Relaxed point defects in Y4Zr3O12 (P-1)

Each is one defect in a periodic cell, named by the atoms that it adds and removes. Nearby atoms may have rearranged, and its site needn't be the most stable one. Unless it was free, the lattice is the bulk crystal's, which may come from another functional.

O in place of one Y atom (O49Y15Zr12, charge +1, atomic moments summing to 1.7 μB), loosely relaxed in r2SCAN:
76
Lattice="7.3678 -6.2965 0.0089 7.2941 1.2886 -6.3387 3.2408 11.2501 6.3526" pbc="T T T"
Zr 7.303 1.293 -6.332
Y 11.784 -3.288 -5.485
O 14.117 -3.162 -5.525
O 10.178 -1.504 -5.111
O 7.481 0.234 -4.533
Zr 8.26 -1.643 -4.379
Zr 14.672 -1.677 -4.18
Y 11.649 -0.129 -3.883
O 12.567 -2.049 -3.65
O 11.393 -4.382 -3.592
O 10.034 1.753 -3.49
O 9.073 1.051 -2.845
O 8.489 -2.852 -2.709
O 9.488 -0.272 -2.724
O 13.727 3.198 -2.663
O 8.531 5.594 -2.74
Y 9.469 -4.902 -2.492
Y 14.85 1.299 -2.481
O 7.278 3.252 -2.503
Zr 5.197 2.799 -2.062
O 5.774 0.823 -1.894
O 12.264 0.927 -1.95
Zr 11.641 2.946 -1.862
O 11.334 7.156 -1.941
O 10.757 -3.42 -1.104
O 16.113 2.804 -1.127
O 9.892 2.988 -0.981
O 5.898 4.443 -0.945
O 6.825 -1.859 -0.766
Y 9.101 -1.655 -0.761
Y 8.236 4.507 -0.804
Y 14.56 4.537 -0.842
O 12.305 4.418 -0.66
O 1.973 0.511 -0.393
O 7.23 6.754 -0.403
O 13.548 6.802 -0.347
Zr 6.297 0.044 -0.071
O 8.234 0.354 -0.067
Zr 12.633 -0.012 -0.007
Zr 11.607 6.271 0.016
O 10.694 -0.551 0.358
O 9.627 5.791 0.41
O 15.921 5.806 0.36
O 4.304 -0.426 0.519
O 5.657 1.966 0.641
O 12.075 1.849 0.668
O 10.963 8.167 0.668
Y 3.381 1.746 0.795
Y 9.719 1.668 0.835
Y 8.652 7.95 0.843
O 1.806 3.452 1.125
O 7.1 9.705 1.139
O 8.122 3.389 1.176
O 5.528 5.216 1.891
O 6.584 -1.043 1.994
O 11.857 5.337 1.954
Zr 6.33 3.276 2.129
Zr 12.642 3.348 2.102
Y 3.151 4.873 2.483
Y 9.44 4.909 2.497
Y 8.379 11.19 2.461
O 10.551 2.986 2.684
O 9.445 9.246 2.658
O 9.473 0.553 2.776
O 4.135 2.817 2.762
O 8.33 6.867 2.761
O 7.52 4.346 3.602
O 5.354 8.209 3.618
O 6.413 10.639 3.589
Y 6.437 6.3 3.874
Zr 3.276 7.875 4.236
Zr 9.519 7.919 4.234
O 10.349 5.984 4.405
O 7.725 7.83 5.222
Y 6.151 9.573 5.514
O 3.874 9.399 5.558

O in place of one Y atom (O49Y15Zr12, charge -1), loosely relaxed in r2SCAN:
76
Lattice="7.3678 -6.2965 0.0089 7.2941 1.2886 -6.3387 3.2408 11.2501 6.3526" pbc="T T T"
Zr 14.642 -5.001 -6.318
O 14.04 -3.112 -5.618
Y 11.745 -3.257 -5.464
O 10.121 -1.483 -5.091
O 7.433 0.192 -4.577
Zr 8.244 -1.635 -4.269
Zr 14.652 -1.724 -4.166
Y 11.504 -0.018 -3.849
O 11.431 -4.379 -3.594
O 12.531 -1.977 -3.609
O 10.622 1.933 -3.624
O 8.455 -2.994 -2.686
O 13.697 3.235 -2.699
O 8.505 5.66 -2.749
O 9.425 -0.456 -2.59
O 7.313 3.263 -2.644
Y 9.531 -4.943 -2.477
Y 14.767 1.31 -2.478
Zr 5.326 2.877 -2.081
Zr 11.575 2.895 -2.119
O 8.686 0.711 -2.037
O 12.38 0.889 -1.895
O 11.256 7.217 -1.941
O 5.753 0.843 -1.85
O 10.808 -3.441 -1.129
O 16.069 2.803 -1.141
O 9.952 3.061 -0.981
Y 8.197 4.468 -0.884
Y 14.497 4.547 -0.858
Y 9.225 -1.855 -0.782
O 12.268 4.465 -0.753
O 6.945 -1.893 -0.728
O 8.365 0.449 -0.598
O 5.855 4.326 -0.631
O 1.965 0.499 -0.366
O 7.241 6.738 -0.381
O 13.514 6.856 -0.359
Zr 6.227 -0.05 -0.068
Zr 5.291 6.228 0.005
Zr 11.581 6.246 -0.019
O 4.34 -0.554 0.346
O 15.877 5.833 0.349
O 10.645 -0.523 0.371
O 9.609 5.803 0.396
O 10.954 8.188 0.724
Y 9.812 1.737 0.784
O 5.781 1.785 0.783
O 12.092 1.809 0.778
Y 3.435 1.707 0.868
Y 8.667 7.959 0.851
O 8.157 3.4 1.14
O 7.111 9.72 1.133
O 1.828 3.394 1.164
O 6.596 -0.981 1.927
O 11.881 5.332 1.933
O 5.567 5.355 1.955
Zr 6.326 3.346 2.08
Zr 12.651 3.341 2.093
Y 3.106 4.932 2.476
Y 9.437 4.921 2.468
Y 8.404 11.207 2.465
O 10.548 3.009 2.631
O 9.383 0.628 2.701
O 4.253 3.076 2.677
O 8.343 6.878 2.773
O 9.435 9.25 2.756
O 7.52 4.353 3.583
O 5.327 8.219 3.636
O 6.434 10.615 3.593
Y 6.432 6.327 3.867
Zr 3.207 7.908 4.195
Zr 9.539 7.875 4.293
O 10.332 5.927 4.393
O 7.714 7.85 5.231
O 3.788 9.455 5.447
Y 6.078 9.532 5.493

O in place of one Y atom (O49Y15Zr12, charge -3), loosely relaxed in r2SCAN:
76
Lattice="7.3678 -6.2965 0.0089 7.2941 1.2886 -6.3387 3.2408 11.2501 6.3526" pbc="T T T"
O 14.038 -3.096 -5.642
Y 11.734 -3.236 -5.491
O 10.112 -1.492 -5.252
O 7.419 0.145 -4.691
Zr 14.639 -1.702 -4.175
Zr 8.377 -1.585 -4.141
Y 11.59 0.026 -3.911
O 12.514 -2 -3.665
O 11.395 -4.366 -3.613
O 10.612 1.939 -3.591
O 10.039 -1.052 -2.683
O 7.302 3.3 -2.654
O 13.697 3.254 -2.696
O 8.518 5.682 -2.735
O 8.359 -3.05 -2.601
Y 9.53 -4.904 -2.451
O 8.773 -0.259 -2.498
Y 14.781 1.327 -2.473
Zr 5.268 2.922 -2.091
Zr 11.554 2.894 -2.081
O 5.824 0.915 -1.901
O 12.413 0.934 -1.887
O 11.282 7.243 -1.921
O 10.805 -3.457 -1.112
O 16.097 2.849 -1.122
O 9.895 3.016 -0.995
Y 8.179 4.478 -0.894
Y 14.48 4.569 -0.852
Y 9.123 -1.659 -0.752
O 6.811 -1.864 -0.728
O 5.853 4.399 -0.693
O 12.257 4.436 -0.672
O 1.939 0.53 -0.37
O 7.266 6.781 -0.371
O 13.524 6.823 -0.383
Zr 6.298 0.048 -0.092
Zr 5.296 6.277 -0.005
Zr 11.579 6.29 0.015
O 8.211 0.334 0.142
O 4.318 -0.474 0.348
O 10.695 -0.5 0.383
O 9.613 5.801 0.371
O 15.855 5.856 0.351
Y 9.726 1.708 0.796
O 12.091 1.84 0.763
O 5.676 1.893 0.762
O 11 8.155 0.819
Y 3.394 1.727 0.877
Y 8.716 8.009 0.861
O 8.116 3.442 1.142
O 7.121 9.739 1.13
O 1.81 3.44 1.169
O 6.54 -1.021 2.022
O 5.562 5.358 1.951
O 11.864 5.366 1.953
Zr 6.294 3.357 2.089
Zr 12.636 3.378 2.055
Y 9.42 4.936 2.456
Y 3.096 4.955 2.471
Y 8.429 11.228 2.456
O 10.532 3.032 2.608
O 8.324 6.895 2.74
O 9.424 0.644 2.772
O 4.225 3.105 2.753
O 9.441 9.274 2.755
O 7.513 4.374 3.592
O 5.332 8.238 3.585
O 6.441 10.644 3.564
Y 6.426 6.346 3.862
Zr 3.232 7.941 4.182
Zr 9.53 7.898 4.28
O 10.262 5.9 4.382
O 7.678 7.835 5.2
O 3.807 9.514 5.358
Y 6.104 9.578 5.481
Zr 10.568 4.968 6.335

O in place of one Y atom (O49Y15Zr12, charge -5), loosely relaxed in r2SCAN:
76
Lattice="7.3678 -6.2965 0.0089 7.2941 1.2886 -6.3387 3.2408 11.2501 6.3526" pbc="T T T"
Y 11.821 -3.292 -5.518
O 10.157 -1.582 -5.156
O 7.521 0.379 -4.438
Zr 14.757 -1.605 -4.306
Zr 8.309 -1.609 -4.238
O 12.666 -1.97 -3.93
Y 11.465 -0.127 -3.69
O 11.501 -4.336 -3.576
O 10.391 1.886 -3.606
O 7.256 3.187 -2.906
O 8.487 5.651 -2.885
O 8.505 -3.078 -2.75
O 9.349 -0.54 -2.782
O 13.785 3.288 -2.677
Y 9.592 -4.991 -2.455
Y 14.803 1.295 -2.428
Y 8.47 1.472 -2.337
Zr 11.657 2.931 -2.153
Zr 5.268 3.202 -2.097
O 12.487 1.067 -1.986
O 6.07 0.929 -1.853
O 11.336 7.177 -1.91
O 11.662 -1.292 -1.731
O 3.478 2.62 -1.13
O 9.982 2.584 -1.109
O 8.76 9.137 -1.071
Y 9.51 -1.705 -0.888
Y 14.486 4.534 -0.872
O 12.194 4.428 -0.774
O 7.07 -1.898 -0.741
O 13.565 6.775 -0.356
O 2.01 0.429 -0.34
O 8.354 0.473 -0.298
O 7.137 6.907 -0.325
O 5.972 3.999 -0.206
Zr 5.316 6.027 -0.111
Zr 6.383 -0.052 0.005
Zr 0.029 0.006 -0.011
Zr 11.561 6.241 0.027
O 4.4 -0.586 0.386
O 15.947 5.782 0.385
O 6.804 -4.366 0.453
O 9.666 5.902 0.517
O 10.69 -0.484 0.572
O 10.999 8.213 0.67
Y 3.524 1.642 0.855
Y 9.846 1.685 0.896
O 12.153 1.774 0.86
Y 8.677 7.928 0.883
O 5.788 1.635 0.969
O 1.921 3.382 1.052
O 7.154 9.75 1.172
O 8.32 3.256 1.342
O 6.65 -0.958 1.946
Zr 6.43 3.382 1.882
O 11.996 5.271 1.91
O 5.64 5.384 1.969
Zr 12.701 3.251 2.126
Y 9.447 4.874 2.439
Y 3.113 4.888 2.548
Y 8.456 11.249 2.542
O 4.269 3.027 2.632
O 10.644 3.023 2.796
O 8.424 6.897 2.84
O 9.519 9.291 2.794
O 9.483 0.626 2.859
O 7.577 4.396 3.626
O 6.546 10.609 3.647
O 5.402 8.208 3.73
Y 6.483 6.292 3.865
Zr 3.276 7.871 4.314
O 10.433 5.843 4.353
Zr 9.667 7.837 4.374
O 7.788 7.837 5.234
O 3.868 9.406 5.609
Y 6.18 9.519 5.556

O in place of one Y atom (O49Y15Zr12, charge +2, atomic moments summing to 2.6 μB), loosely relaxed in r2SCAN:
76
Lattice="7.3678 -6.2965 0.0089 7.2941 1.2886 -6.3387 3.2408 11.2501 6.3526" pbc="T T T"
Zr 7.306 1.284 -6.33
Y 11.787 -3.295 -5.481
O 14.123 -3.162 -5.528
O 10.19 -1.495 -5.11
O 7.478 0.227 -4.537
Zr 8.259 -1.645 -4.402
Zr 14.678 -1.681 -4.193
Y 11.657 -0.141 -3.883
O 11.423 -4.388 -3.573
O 12.585 -2.046 -3.638
O 10.042 1.729 -3.497
O 9.095 1.029 -2.839
O 8.497 -2.877 -2.735
O 9.499 -0.287 -2.725
O 13.711 3.206 -2.665
O 8.508 5.603 -2.735
Y 9.477 -4.925 -2.499
Y 14.842 1.318 -2.486
O 7.291 3.25 -2.511
Zr 5.225 2.791 -2.053
O 12.263 0.927 -1.954
O 5.834 0.812 -1.867
Zr 11.632 2.954 -1.87
O 11.324 7.156 -1.949
O 10.767 -3.432 -1.096
O 16.094 2.798 -1.13
O 9.882 3.008 -0.98
O 5.865 4.454 -0.924
O 6.863 -1.861 -0.764
Y 9.118 -1.763 -0.812
Y 8.219 4.516 -0.801
Y 14.554 4.546 -0.838
O 12.294 4.42 -0.666
O 1.992 0.492 -0.386
O 7.194 6.763 -0.386
O 13.539 6.807 -0.347
O 8.344 0.33 -0.085
Zr 6.295 0.011 -0.039
Zr 12.626 0.008 -0.023
Zr 11.596 6.273 0.015
O 10.59 -0.494 0.344
O 9.608 5.805 0.414
O 15.92 5.812 0.362
O 4.346 -0.438 0.484
O 5.692 1.934 0.65
O 10.953 8.174 0.641
O 12.059 1.858 0.677
Y 3.39 1.737 0.801
Y 9.744 1.774 0.887
Y 8.647 7.968 0.853
O 1.818 3.437 1.123
O 7.099 9.716 1.138
O 8.114 3.403 1.178
O 5.46 5.217 1.859
O 11.857 5.34 1.949
O 6.59 -1.031 1.968
Zr 6.314 3.283 2.133
Zr 12.654 3.359 2.11
Y 3.116 4.881 2.498
Y 9.43 4.924 2.508
Y 8.399 11.183 2.467
O 10.55 3.005 2.702
O 9.454 9.237 2.661
O 9.459 0.571 2.772
O 4.129 2.824 2.755
O 8.321 6.872 2.766
O 7.482 4.357 3.589
O 5.347 8.216 3.626
O 6.427 10.636 3.589
Y 6.424 6.314 3.878
Zr 9.512 7.904 4.233
Zr 3.265 7.876 4.254
O 10.352 5.98 4.405
O 7.731 7.829 5.229
Y 6.145 9.551 5.496
O 3.875 9.387 5.575

O in place of one Y atom (O49Y15Zr12, charge -2, atomic moments summing to 0.9 μB), loosely relaxed in r2SCAN:
76
Lattice="7.3678 -6.2965 0.0089 7.2941 1.2886 -6.3387 3.2408 11.2501 6.3526" pbc="T T T"
O 14.042 -3.107 -5.619
Y 11.741 -3.247 -5.474
O 10.12 -1.494 -5.177
O 7.473 0.172 -4.608
Zr 8.294 -1.65 -4.239
Zr 14.644 -1.707 -4.161
Y 11.621 0.031 -3.925
O 11.402 -4.369 -3.605
O 12.515 -1.991 -3.632
O 10.615 1.934 -3.614
O 9.833 -0.701 -2.677
O 13.7 3.246 -2.7
O 8.523 5.663 -2.738
O 8.393 -2.984 -2.635
O 7.301 3.28 -2.649
Y 9.529 -4.902 -2.461
O 8.642 0.019 -2.481
Y 14.786 1.321 -2.477
Zr 5.279 2.917 -2.074
Zr 11.555 2.882 -2.105
O 5.812 0.904 -1.895
O 12.407 0.919 -1.898
O 11.288 7.23 -1.925
O 10.783 -3.413 -1.127
O 16.089 2.832 -1.124
O 9.909 3.003 -1.002
Y 8.191 4.464 -0.888
Y 14.489 4.555 -0.854
O 6.828 -1.879 -0.743
Y 9.113 -1.717 -0.729
O 5.866 4.378 -0.676
O 12.255 4.439 -0.705
O 1.95 0.53 -0.373
O 7.261 6.762 -0.382
O 13.53 6.816 -0.362
Zr 6.301 0.039 -0.101
O 8.26 0.32 0
Zr 11.584 6.245 -0.008
Zr 5.297 6.263 -0.003
O 4.332 -0.491 0.339
O 10.697 -0.534 0.366
O 9.616 5.799 0.383
O 15.887 5.824 0.368
Y 9.746 1.701 0.789
O 12.091 1.821 0.785
O 5.706 1.871 0.759
Y 8.677 7.982 0.848
O 10.979 8.17 0.771
Y 3.415 1.734 0.864
O 8.134 3.427 1.146
O 7.107 9.731 1.134
O 1.807 3.429 1.16
O 11.867 5.358 1.947
O 6.571 -1.008 1.99
O 5.567 5.355 1.953
Zr 6.308 3.354 2.089
Zr 12.635 3.358 2.08
Y 3.111 4.947 2.471
Y 9.421 4.926 2.461
Y 8.403 11.219 2.472
O 10.538 3.027 2.636
O 4.234 3.09 2.72
O 9.431 9.263 2.731
O 9.425 0.632 2.762
O 8.328 6.887 2.753
O 7.519 4.367 3.597
O 5.333 8.237 3.621
O 6.435 10.645 3.581
Y 6.423 6.333 3.87
Zr 3.228 7.927 4.195
Zr 9.518 7.897 4.275
O 10.299 5.925 4.396
O 7.687 7.832 5.216
O 3.805 9.485 5.426
Y 6.104 9.569 5.49
Zr 10.583 4.983 6.341

O in place of one Y atom (O49Y15Zr12, charge -4, atomic moments summing to 0.9 μB), loosely relaxed in r2SCAN:
76
Lattice="7.3678 -6.2965 0.0089 7.2941 1.2886 -6.3387 3.2408 11.2501 6.3526" pbc="T T T"
Y 11.808 -3.298 -5.539
O 10.173 -1.575 -5.165
O 7.56 0.355 -4.423
Zr 14.748 -1.606 -4.327
Zr 8.349 -1.624 -4.204
O 12.644 -1.992 -3.909
Y 11.518 -0.099 -3.754
O 11.494 -4.364 -3.603
O 10.411 1.885 -3.61
O 7.276 3.156 -2.959
O 8.461 5.649 -2.899
O 9.469 -0.564 -2.758
O 8.514 -3.069 -2.697
O 13.777 3.278 -2.661
Y 9.576 -4.999 -2.451
Y 14.803 1.285 -2.416
Y 8.502 1.447 -2.369
Zr 5.289 3.074 -2.195
Zr 11.641 2.931 -2.134
O 12.462 1.05 -1.976
O 6.055 0.962 -1.862
O 11.321 7.2 -1.908
O 11.805 -1.358 -1.575
O 3.498 2.605 -1.146
O 9.961 2.593 -1.116
O 8.768 9.14 -1.068
Y 9.517 -1.72 -0.865
Y 14.491 4.536 -0.856
O 12.198 4.416 -0.751
O 7.065 -1.898 -0.705
O 13.573 6.764 -0.377
O 2.008 0.429 -0.337
O 8.343 0.473 -0.322
O 5.976 4.011 -0.269
O 7.148 6.938 -0.302
Zr 0.031 -0.003 -0.009
Zr 6.386 -0.041 0.01
Zr 5.319 6.157 -0.049
Zr 11.56 6.248 0.024
O 6.786 -4.366 0.437
O 4.396 -0.578 0.382
O 15.955 5.765 0.397
O 9.663 5.916 0.502
O 10.671 -0.458 0.586
O 11.037 8.198 0.734
O 12.131 1.793 0.836
Y 3.514 1.645 0.852
Y 9.807 1.698 0.886
Y 8.711 7.948 0.9
O 5.79 1.657 0.97
O 1.923 3.376 1.053
O 7.153 9.744 1.175
O 8.247 3.296 1.277
O 11.985 5.282 1.914
O 6.607 -0.956 1.953
Zr 6.405 3.364 1.984
O 5.632 5.377 1.96
Zr 12.694 3.279 2.115
Y 9.434 4.891 2.421
Y 8.455 11.215 2.53
Y 3.095 4.9 2.557
O 4.26 3.037 2.651
O 10.613 3.026 2.75
O 9.445 0.633 2.848
O 8.425 6.897 2.842
O 9.536 9.288 2.817
O 7.562 4.385 3.618
O 6.54 10.609 3.639
O 5.387 8.218 3.699
Y 6.483 6.31 3.863
Zr 3.261 7.891 4.278
O 10.427 5.833 4.353
Zr 9.67 7.832 4.395
O 7.776 7.841 5.226
Y 6.169 9.517 5.545
O 3.861 9.407 5.587

O in place of one Zr atom (O49Y16Zr11, charge +2, atomic moments summing to 1.7 μB), loosely relaxed in r2SCAN:
76
Lattice="7.3678 -6.2965 0.0089 7.2941 1.2886 -6.3387 3.2408 11.2501 6.3526" pbc="T T T"
Y 11.783 -3.287 -5.499
O 10.267 -1.565 -5.124
Zr 14.757 -1.574 -4.18
Zr 8.386 -1.494 -4.182
O 7.471 0.272 -4.132
Y 11.505 -0.082 -3.862
O 12.683 -2.032 -3.802
O 11.421 -4.374 -3.608
O 10.39 1.9 -3.596
O 8.495 5.668 -2.762
O 8.44 -2.931 -2.694
O 9.621 -0.586 -2.715
O 13.68 3.235 -2.685
O 7.383 3.268 -2.702
Y 9.439 -4.899 -2.559
Y 14.737 1.328 -2.467
Y 8.459 1.351 -2.455
Zr 5.236 2.917 -2.128
Zr 11.557 2.875 -2.136
O 11.319 7.157 -1.959
O 12.349 0.935 -1.922
O 5.967 0.978 -1.876
O 16.058 2.817 -1.152
O 10.776 -3.538 -1.139
O 9.776 2.86 -1.121
Y 9.198 -1.725 -0.851
Y 14.495 4.493 -0.885
O 5.821 4.42 -0.798
O 12.183 4.389 -0.81
Y 8.148 4.574 -0.831
O 6.878 -1.941 -0.665
O 8.253 0.472 -0.364
O 7.227 6.757 -0.392
O 13.606 6.685 -0.334
O 1.569 0.556 -0.177
Zr 11.619 6.129 -0.076
O 11.218 9.615 -0.116
Zr 6.294 -0.02 -0.003
Zr 12.616 -0.018 0.009
O 0.257 0.511 0.227
O 4.237 -0.435 0.333
O 10.652 -0.496 0.366
O 15.848 5.816 0.42
O 9.648 5.872 0.401
O 7.064 -4.565 0.507
O 11.056 8.292 0.565
Y 9.726 1.711 0.833
O 5.739 1.824 0.799
O 12.039 1.838 0.83
Y 8.618 8 0.848
Y 3.465 1.748 0.881
O 1.859 3.449 1.139
O 8.144 3.439 1.117
O 7.073 9.736 1.174
O 5.542 5.31 1.914
O 11.936 5.295 1.859
O 6.59 -0.936 1.959
Zr 6.337 3.341 2.094
Zr 12.645 3.332 2.162
Y 3.167 4.916 2.429
Y 9.419 4.961 2.498
Y 8.413 11.188 2.547
O 9.493 9.227 2.606
O 9.411 0.57 2.743
O 4.221 3.005 2.664
O 8.238 6.905 2.721
O 10.514 3.032 2.782
O 7.504 4.346 3.589
O 6.393 10.653 3.719
Y 6.423 6.303 3.847
O 5.269 8.251 3.76
O 10.409 6.093 4.106
Zr 3.173 7.805 4.156
Zr 9.563 7.893 4.176
O 7.724 7.781 5.221
Y 6.2 9.374 5.551

O in place of one Zr atom (O49Y16Zr11, charge +4), loosely relaxed in r2SCAN:
76
Lattice="7.3678 -6.2965 0.0089 7.2941 1.2886 -6.3387 3.2408 11.2501 6.3526" pbc="T T T"
O 14.144 -4.648 -6.138
O 13.993 -3.377 -5.708
Y 11.566 -3.23 -5.431
O 10.221 -1.494 -5.139
Zr 14.669 -1.551 -4.188
Zr 8.353 -1.496 -4.194
O 7.454 0.312 -4.196
Y 11.444 -0.041 -3.826
O 12.585 -1.996 -3.735
O 11.429 -4.427 -3.605
O 10.405 1.93 -3.587
O 8.406 5.69 -2.8
O 8.427 -3.02 -2.719
O 9.552 -0.592 -2.721
O 7.344 3.282 -2.732
O 13.664 3.276 -2.659
Y 14.69 1.349 -2.47
Y 8.468 1.402 -2.497
Y 9.536 -4.983 -2.442
Zr 11.56 2.893 -2.092
Zr 5.245 2.956 -2.115
O 11.279 7.146 -1.953
O 12.335 0.933 -1.921
O 5.971 0.984 -1.877
O 16.051 2.82 -1.164
O 10.775 -3.482 -1.135
O 9.75 2.874 -1.132
Y 9.197 -1.734 -0.852
Y 14.487 4.501 -0.92
O 5.842 4.396 -0.754
Y 8.149 4.595 -0.826
O 6.854 -1.929 -0.655
O 12.196 4.34 -0.69
O 8.239 0.493 -0.373
O 13.599 6.672 -0.368
O 7.218 6.772 -0.387
O 2.599 0.103 -0.14
Zr 11.615 6.125 -0.071
O 11.206 9.596 -0.149
Zr 12.61 -0.024 0.017
Zr 6.355 0.057 -0.03
O 4.014 -0.321 0.196
O 16.177 5.981 0.294
O 10.631 -0.508 0.372
O 9.64 5.876 0.398
O 11.051 8.297 0.572
Y 9.738 1.739 0.83
O 5.726 1.81 0.842
O 12.049 1.841 0.782
Y 8.621 8.005 0.837
Y 3.459 1.892 0.945
O 9.136 -2.872 1.131
O 8.156 3.456 1.125
O 14.512 3.544 1.135
O 6.458 -0.918 1.909
O 5.551 5.319 1.918
O 11.898 5.34 1.919
Zr 6.354 3.368 2.091
Zr 12.647 3.362 2.078
Y 3.12 4.935 2.45
Y 9.463 4.952 2.492
Y 8.401 11.168 2.595
O 9.369 0.582 2.722
O 10.532 3.029 2.741
O 4.216 3.061 2.737
O 9.508 9.251 2.665
O 8.35 6.905 2.766
O 7.546 4.356 3.58
O 6.428 10.558 3.626
O 5.257 8.2 3.655
Y 6.436 6.282 3.821
Zr 3.148 7.793 4.122
Zr 9.57 7.892 4.229
O 10.479 6.004 4.344
O 7.727 7.747 5.237
Y 6.091 9.252 5.435

O in place of one Zr atom (O49Y16Zr11, charge -2), loosely relaxed in r2SCAN:
76
Lattice="7.3678 -6.2965 0.0089 7.2941 1.2886 -6.3387 3.2408 11.2501 6.3526" pbc="T T T"
Y 11.803 -3.216 -5.394
O 10.165 -1.573 -5.232
O 15.1 -2.305 -4.711
O 7.597 0.364 -4.434
Zr 8.366 -1.617 -4.259
Y 11.606 -0.079 -3.846
O 11.387 -4.432 -3.605
O 10.418 1.882 -3.587
O 12.395 -2.055 -3.544
O 9.53 -0.655 -2.771
O 8.404 -3.06 -2.736
O 13.687 3.265 -2.688
Y 9.543 -4.934 -2.471
Y 14.768 1.254 -2.503
Y 8.477 1.382 -2.493
O 8.688 5.772 -2.543
O 7.281 3.095 -2.255
Zr 11.581 2.905 -2.109
O 5.907 0.838 -1.951
Zr 5.286 2.936 -2.04
O 12.31 0.94 -1.86
O 11.327 7.21 -1.929
O 10.737 -3.455 -1.097
O 9.818 2.833 -1.111
O 16.091 2.852 -1.104
O 6.895 -1.808 -0.86
Y 9.174 -1.704 -0.882
Y 8.107 4.564 -0.88
O 12.183 4.422 -0.764
Y 14.474 4.557 -0.842
O 5.769 4.468 -0.659
O 1.987 0.436 -0.411
O 8.302 0.499 -0.4
O 7.186 6.795 -0.318
O 13.558 6.772 -0.309
Zr 6.325 0 0.03
Zr 11.578 6.261 0.022
Zr 5.234 6.271 0.06
O 10.611 -0.573 0.447
O 4.335 -0.519 0.352
O 9.61 5.794 0.429
O 15.964 5.842 0.388
O 6.979 -4.339 0.648
O 5.692 1.956 0.619
O 10.993 8.139 0.726
Y 3.45 1.633 0.816
O 11.99 1.85 0.815
Y 8.687 7.975 0.846
Y 9.71 1.702 0.858
O 9.042 -3.096 0.995
O 14.438 3.423 1.135
O 8.143 3.42 1.168
O 11.868 5.309 1.946
O 6.442 -0.541 1.974
O 5.573 5.341 1.99
Zr 6.295 3.342 2.072
Zr 12.627 3.332 2.12
Y 9.415 4.918 2.487
Y 8.382 11.21 2.5
O 4.195 3.004 2.639
Y 3.057 4.899 2.56
O 9.489 9.288 2.661
O 9.422 0.637 2.775
O 10.535 3.034 2.758
O 8.348 6.904 2.772
O 7.521 4.365 3.613
O 6.453 10.604 3.587
O 5.344 8.215 3.659
Y 6.451 6.314 3.917
Zr 3.229 7.876 4.249
Zr 9.567 7.914 4.242
O 10.303 5.894 4.435
O 7.768 7.799 5.243
Y 6.172 9.517 5.496
O 3.86 9.353 5.621
Zr 3.28 11.169 6.297

O in place of one Zr atom (O49Y16Zr11, charge -4), loosely relaxed in r2SCAN:
76
Lattice="7.3678 -6.2965 0.0089 7.2941 1.2886 -6.3387 3.2408 11.2501 6.3526" pbc="T T T"
Y 11.79 -3.255 -5.45
O 10.119 -1.575 -5.205
O 7.625 0.331 -4.416
Zr 8.351 -1.674 -4.132
Y 11.578 -0.123 -3.855
O 11.431 -4.506 -3.636
O 12.354 -2.116 -3.596
O 10.432 1.857 -3.557
O 9.564 -0.709 -2.701
O 8.395 -3.126 -2.627
Y 9.568 -4.985 -2.471
Y 8.516 1.328 -2.476
O 13.75 3.269 -2.541
Y 14.832 1.219 -2.434
O 7.319 3.065 -2.376
O 8.796 5.787 -2.409
Zr 11.629 2.842 -2.053
Zr 5.292 2.916 -2.085
O 5.946 0.805 -1.952
O 12.381 0.887 -1.893
O 11.378 7.212 -1.908
O 10.762 -3.523 -1.187
O 9.825 2.793 -1.101
O 8.761 9.049 -1.091
O 6.888 -1.788 -0.903
O 5.784 4.545 -0.856
Y 8.115 4.495 -0.895
Y 14.497 4.518 -0.802
Y 9.182 -1.805 -0.734
O 12.187 4.384 -0.717
O 8.276 0.486 -0.359
O 1.978 0.46 -0.341
O 13.593 6.708 -0.344
O 7.223 6.789 -0.251
Zr 6.287 0.002 -0.069
Zr 11.589 6.236 0.003
Zr 5.267 6.258 0.036
O 6.568 -4.403 0.095
O 4.356 -0.581 0.349
O 10.652 -0.456 0.407
O 15.982 5.66 0.429
O 9.634 5.756 0.438
O 5.644 2.114 0.483
O 12.033 1.88 0.711
O 11.049 8.092 0.794
Y 9.743 1.657 0.853
Y 3.411 1.75 0.858
Y 8.749 7.939 0.924
O 2.09 3.437 1.125
O 7.101 9.645 1.15
O 8.145 3.368 1.161
O 5.602 5.239 1.94
O 11.938 5.278 1.905
O 6.63 -1.213 1.95
O 6.269 0.255 2.034
Zr 6.332 3.253 2.124
Zr 12.642 3.307 2.092
Y 3.056 4.81 2.492
Y 9.437 4.867 2.47
Y 8.408 11.121 2.507
O 10.545 2.969 2.675
O 9.514 9.233 2.705
O 9.417 0.586 2.766
O 4.3 2.949 2.757
O 8.407 6.836 2.843
O 7.554 4.33 3.626
O 5.328 8.168 3.593
O 6.453 10.556 3.603
Y 6.448 6.281 3.894
Zr 3.241 7.856 4.223
O 10.455 5.71 4.28
Zr 9.583 7.731 4.471
O 7.62 7.819 5.184
O 3.807 9.396 5.499
Y 6.112 9.501 5.522
Zr 10.602 4.961 6.296
